Relaxed structures: I4/mmm In(101) on R3m GeTe(11-20)

11 cells of In(101) on 4 of GeTe(11-20), with [15-1] along [1-10-1]; the film is strained by +0.4% and −1.4% in the plane and +1.1% along its normal. The learned potential PET-MAD placed the film on the substrate, for up to three pairs of terminations. DFT then relaxed up to 6 Å on each side of the interface, with the rest of the substrate held and the rest of the film rigid, and the same atoms of each slab alone.

The interface (Ge44In55Te44), relaxed in r2SCAN+rVV10:
143
Lattice="8.639 0 0 0.562 12.0039 0 0 0 48" pbc="T T F"
Te 4.105 2.761 6.698
Te 8.424 2.761 6.698
Te 4.386 8.762 6.698
Te 8.705 8.762 6.698
Ge 4.02 0.068 6.967
Ge 8.339 0.068 6.967
Ge 4.301 6.07 6.967
Ge 8.62 6.07 6.967
Ge 2.08 2.937 8.578
Ge 6.399 2.937 8.578
Ge 2.361 8.939 8.578
Ge 6.68 8.939 8.578
Te 2.084 5.783 8.771
Te 6.403 5.783 8.771
Te 2.365 11.785 8.771
Te 6.684 11.785 8.771
Ge 4.233 0.078 11.043
Ge 8.552 0.078 11.043
Te 4.142 2.795 10.964
Te 8.461 2.795 10.964
Ge 4.514 6.08 11.043
Ge 8.833 6.08 11.043
Te 4.423 8.796 10.964
Te 8.742 8.796 10.964
Ge 2.281 2.988 13.028
Ge 6.601 2.988 13.028
Te 2.133 5.795 13.028
Te 6.453 5.795 13.028
Ge 2.562 8.99 13.028
Ge 6.882 8.99 13.028
Te 2.414 11.797 13.028
Te 6.734 11.797 13.028
Te 4.152 2.794 15.116
Te 8.472 2.794 15.116
Ge 4.582 5.989 15.116
Ge 8.901 5.989 15.116
Te 4.433 8.796 15.116
Te 8.753 8.796 15.116
Ge 4.863 11.991 15.116
Ge 9.182 11.991 15.116
Ge 2.281 2.988 17.204
Ge 6.601 2.988 17.204
Te 2.133 5.795 17.204
Te 6.453 5.795 17.204
Ge 2.562 8.99 17.204
Ge 6.882 8.99 17.204
Te 2.414 11.797 17.204
Te 6.734 11.797 17.204
Te 4.152 2.794 19.293
Te 8.472 2.794 19.293
Ge 4.582 5.989 19.293
Ge 8.901 5.989 19.293
Te 4.433 8.796 19.293
Te 8.753 8.796 19.293
Ge 4.863 11.991 19.293
Ge 9.182 11.991 19.293
Ge 2.281 2.988 21.381
Ge 6.601 2.988 21.381
Te 2.133 5.795 21.381
Te 6.453 5.795 21.381
Ge 2.562 8.99 21.381
Ge 6.882 8.99 21.381
Te 2.414 11.797 21.381
Te 6.734 11.797 21.381
Te 8.48 2.801 23.445
Ge 4.564 6.007 23.437
Ge 4.285 0.014 23.458
Ge 8.611 0.004 23.472
Te 4.154 2.799 23.458
Ge 0.282 5.996 23.5
Te 4.431 8.792 23.459
Te 8.748 8.801 23.46
Ge 6.803 9.025 25.534
Te 2.431 11.816 25.525
Te 6.73 11.825 25.539
Ge 2.24 2.983 25.616
Ge 6.551 2.986 25.598
Te 2.156 5.819 25.635
Te 6.481 5.82 25.573
Ge 2.531 8.972 25.597
Ge 8.773 6.121 27.529
Te 8.745 8.869 27.546
Te 4.229 2.801 27.554
Te 8.499 2.885 27.596
Te 4.431 8.833 27.627
Ge 0.189 0.177 27.709
Ge 4.762 6.139 27.741
Ge 4.506 0.086 27.798
In 6.64 0.014 29.59
In 2.72 11.961 29.599
In 6.504 6.055 29.98
In 2.431 8.812 30.042
In 3.768 4.419 30.132
In 1.105 5.991 30.235
In 6.832 3.045 30.301
In 7.66 8.796 30.383
In 1.199 2.712 30.806
In 5.018 10.214 30.964
In 4.224 1.459 31.31
In 0.622 11.101 31.775
In 3.989 6.913 32.213
In 7.041 5.524 32.974
In 0.812 7.958 33.05
In 1.545 4.843 33.194
In 6.637 11.883 33.176
In 7.745 2.422 33.288
In 4.462 3.722 33.32
In 1.989 1.118 33.405
In 6.345 8.7 33.371
In 3.162 9.947 33.374
In 0.168 0.825 35.908
In 5.716 1.917 35.908
In 2.626 3.008 35.908
In 8.175 4.099 35.908
In 5.084 5.19 35.908
In 1.994 6.282 35.908
In 7.543 7.373 35.908
In 4.452 8.464 35.908
In 1.362 9.556 35.908
In 6.911 10.647 35.908
In 3.82 11.738 35.908
In 6.95 0.431 38.571
In 3.86 1.523 38.571
In 0.769 2.614 38.571
In 6.318 3.705 38.571
In 3.227 4.796 38.571
In 8.776 5.888 38.571
In 5.686 6.979 38.571
In 2.595 8.07 38.571
In 8.144 9.162 38.571
In 5.053 10.253 38.571
In 1.963 11.344 38.571
In 5.091 0.05 41.292
In 2.001 1.141 41.292
In 7.549 2.233 41.292
In 4.459 3.324 41.292
In 1.368 4.415 41.292
In 6.917 5.506 41.292
In 3.827 6.598 41.292
In 0.736 7.689 41.292
In 6.285 8.78 41.292
In 3.195 9.871 41.292
In 8.743 10.963 41.292

The strained slab of I4/mmm In(101) alone (In55), relaxed in r2SCAN+rVV10:
55
Lattice="8.639 0 0 0.562 12.0039 0 0 0 24" pbc="T T F"
In 7.034 0.335 6.605
In 3.944 1.427 6.609
In 0.853 2.514 6.608
In 6.403 3.614 6.609
In 3.312 4.697 6.606
In 8.862 5.792 6.607
In 5.769 6.888 6.607
In 2.682 7.972 6.608
In 8.231 9.064 6.613
In 5.138 10.16 6.611
In 2.047 11.245 6.609
In 5.148 0.016 9.299
In 2.058 1.106 9.299
In 7.603 2.198 9.296
In 4.514 3.292 9.297
In 1.421 4.377 9.296
In 6.972 5.474 9.298
In 3.88 6.562 9.298
In 0.793 7.653 9.299
In 6.34 8.745 9.298
In 3.25 9.836 9.299
In 8.799 10.931 9.298
In 0.209 0.735 11.986
In 5.758 1.827 11.986
In 2.667 2.918 11.986
In 8.216 4.009 11.986
In 5.126 5.1 11.986
In 2.035 6.192 11.986
In 7.584 7.283 11.986
In 4.494 8.374 11.986
In 1.403 9.466 11.986
In 6.952 10.557 11.986
In 3.861 11.648 11.986
In 6.991 0.341 14.649
In 3.901 1.433 14.649
In 0.81 2.524 14.649
In 6.359 3.615 14.649
In 3.269 4.707 14.649
In 8.817 5.798 14.649
In 5.727 6.889 14.649
In 2.636 7.98 14.649
In 8.185 9.072 14.649
In 5.095 10.163 14.649
In 2.004 11.254 14.649
In 2.042 1.051 17.37
In 7.59 2.143 17.37
In 4.5 3.234 17.37
In 1.41 4.325 17.37
In 6.958 5.417 17.37
In 3.868 6.508 17.37
In 0.777 7.599 17.37
In 6.326 8.69 17.37
In 3.236 9.781 17.37
In 8.784 10.873 17.37
In 5.694 11.964 17.37
